Relaxed structures: Sn(100) on SiO2(111) (α-cristobalite structure)

The metal film is strained to fit the substrate, and the learned potential PET-MAD placed it. DFT then relaxed the substrate's upper half and the film's two nearest planes, with the rest of the film rigid.

The strained film alone (48 Sn atoms), relaxed in r2SCAN+rVV10:
48
Lattice="3.4627 7.5825 0 -10.388 7.5825 0 0 0 34.3676" pbc="T T F"
Sn -1.638 8.616 19.319
Sn -9.578 8.132 19.471
Sn 1.303 6.825 19.847
Sn -2.161 2.368 19.867
Sn -4.47 7.348 19.926
Sn -6.763 9.404 19.858
Sn -3.865 10.64 19.908
Sn 0.717 3.622 19.991
Sn -4.471 4.309 19.96
Sn -1.603 5.604 20.012
Sn -7.355 6.096 19.95
Sn -6.78 12.451 20.002
Sn -1.383 8.691 22.391
Sn -9.848 8.064 22.507
Sn -1.958 2.381 22.824
Sn 1.1 6.799 22.812
Sn -6.979 9.343 22.809
Sn -4.105 10.567 22.848
Sn 0.947 3.659 22.897
Sn -4.683 4.222 22.875
Sn -1.816 5.526 22.915
Sn -7.122 6.188 22.867
Sn -4.25 7.435 22.863
Sn -6.546 12.527 22.903
Sn -2.379 2.215 25.825
Sn 0.506 3.479 25.825
Sn -4.255 4.427 25.825
Sn -1.37 5.691 25.825
Sn -7.573 6.007 25.825
Sn 1.516 6.954 25.825
Sn -4.688 7.27 25.825
Sn -9.449 8.218 25.825
Sn -1.802 8.534 25.825
Sn -6.564 9.482 25.825
Sn -3.678 10.746 25.825
Sn -6.996 12.325 25.825
Sn -1.658 2.531 28.759
Sn 1.227 3.795 28.759
Sn -4.976 4.111 28.759
Sn -2.091 5.375 28.759
Sn -6.852 6.323 28.759
Sn 0.795 6.638 28.759
Sn -3.967 7.586 28.759
Sn -10.17 7.902 28.759
Sn -1.081 8.85 28.759
Sn -7.285 9.166 28.759
Sn -4.399 10.43 28.759
Sn -6.275 12.641 28.759

The substrate's slab alone (64 O and 32 Si atoms), relaxed in r2SCAN+rVV10:
96
Lattice="3.4627 7.5825 0 -10.388 7.5825 0 0 0 34.3676" pbc="T T F"
O -2.411 3.784 5.529
O -7.701 6.009 5.5
O -0.775 6.009 5.5
O -5.874 11.367 5.529
Si -2.127 5.378 5.773
Si -5.589 12.96 5.773
O -1.011 1.303 6.311
O -3.414 6.261 6.253
O -4.474 8.885 6.311
O -6.877 13.843 6.253
Si -2.056 2.553 6.587
Si -5.518 10.136 6.587
O -6.952 9.458 6.882
O -0.027 9.458 6.882
Si -3.734 7.641 7.119
Si 3.191 7.641 7.119
O -9.209 8.147 7.672
O -2.284 8.147 7.672
O 1.288 3.142 7.767
O -1.386 3.483 7.754
O -2.175 10.724 7.767
O -4.848 11.066 7.754
Si -8.193 9.394 7.913
Si -1.268 9.394 7.913
O -4.711 7.22 8.347
O 2.214 7.22 8.347
Si 0.019 3.789 8.517
Si -3.444 11.372 8.517
O -6.625 5.366 8.651
O 0.3 5.366 8.651
Si -5.535 6.3 9.413
Si 1.39 6.3 9.413
O -7.479 9.394 9.361
O -0.554 9.394 9.361
O -0.203 3.077 9.959
O -3.666 10.66 9.959
O -4.538 5.367 10.265
O 2.387 5.367 10.265
O -6.409 7.231 10.412
O 0.516 7.231 10.412
Si -6.932 8.723 10.718
Si -0.007 8.723 10.718
O -2.21 4.555 10.861
O -5.673 12.137 10.861
Si -1.303 3.244 11.119
Si -4.766 10.826 11.119
O -2.21 1.932 11.377
O -5.673 9.515 11.377
Si -3.463 5.339 11.508
Si -6.925 12.921 11.508
O -8.101 8.747 11.801
O -1.175 8.747 11.801
O -2.889 6.787 11.88
O -6.351 14.37 11.88
O -0.466 3.417 12.506
O -3.929 11 12.506
O -4.311 4.766 12.754
Si -8.896 7.754 12.78
Si -1.971 7.754 12.78
O -7.774 12.349 12.754
O 0.463 1.091 13.596
O -3 8.673 13.596
O -7.862 6.952 13.718
O -0.937 6.952 13.718
Si 0.001 2.612 13.821
Si -3.461 10.195 13.821
Si -4.858 4.79 14.292
Si 2.068 4.79 14.292
O 1.197 3.441 14.521
O -2.266 11.024 14.521
O -1.275 2.414 14.793
O -5.704 6.073 14.797
O 1.221 6.073 14.797
O -4.738 9.996 14.793
O -3.446 4.674 15.104
O -6.909 12.257 15.104
Si -7.223 6.799 15.224
Si -0.298 6.799 15.224
O -6.441 8.196 15.829
O 0.484 8.196 15.829
O -0.936 5.356 15.924
O -4.398 12.939 15.924
O -8.724 7.7 15.954
O -1.798 7.7 15.954
Si -1.893 1.751 16.117
Si -5.355 9.334 16.117
Si -2.371 4.687 16.299
Si -5.834 12.27 16.299
Si -10.008 7.342 16.724
Si -3.083 7.342 16.724
O -2.289 3.155 16.929
O -5.752 10.738 16.928
O -0.72 0.872 16.973
O -4.183 8.455 16.973
O -3.132 5.852 17.315
O -6.595 13.434 17.315

The strained film alone (48 Sn atoms), relaxed in r2SCAN+rVV10:
48
Lattice="3.4627 7.5825 0 -10.388 7.5825 0 0 0 34.3676" pbc="T T F"
Sn -2.161 2.591 19.346
Sn 0.725 3.855 19.346
Sn -4.649 4.509 19.349
Sn -1.764 5.773 19.349
Sn -7.355 6.382 19.346
Sn 1.122 7.037 19.349
Sn -4.469 7.646 19.346
Sn -9.843 8.301 19.349
Sn -1.584 8.91 19.346
Sn -6.958 9.564 19.349
Sn -4.072 10.828 19.349
Sn -6.778 12.701 19.346
Sn -2.002 2.636 22.279
Sn 0.884 3.9 22.279
Sn -4.817 4.467 22.28
Sn -1.932 5.731 22.28
Sn -7.196 6.428 22.279
Sn 0.954 6.994 22.28
Sn -4.31 7.692 22.279
Sn -10.011 8.258 22.28
Sn -1.425 8.955 22.279
Sn -7.126 9.522 22.28
Sn -4.24 10.786 22.28
Sn -6.619 12.746 22.279
Sn -2.472 2.441 25.266
Sn 0.413 3.705 25.266
Sn -4.348 4.653 25.266
Sn -1.462 5.917 25.266
Sn -7.666 6.233 25.266
Sn 1.423 7.18 25.266
Sn -4.781 7.496 25.266
Sn -9.542 8.444 25.266
Sn -1.895 8.76 25.266
Sn -6.656 9.708 25.266
Sn -3.771 10.972 25.266
Sn -7.089 12.551 25.266
Sn 0.125 0.546 28.2
Sn -1.751 2.757 28.2
Sn 1.135 4.021 28.2
Sn -5.069 4.337 28.2
Sn -2.184 5.601 28.2
Sn -6.945 6.549 28.2
Sn 0.702 6.864 28.2
Sn -4.059 7.812 28.2
Sn -1.174 9.076 28.2
Sn -7.378 9.392 28.2
Sn -4.492 10.656 28.2
Sn -6.368 12.867 28.2
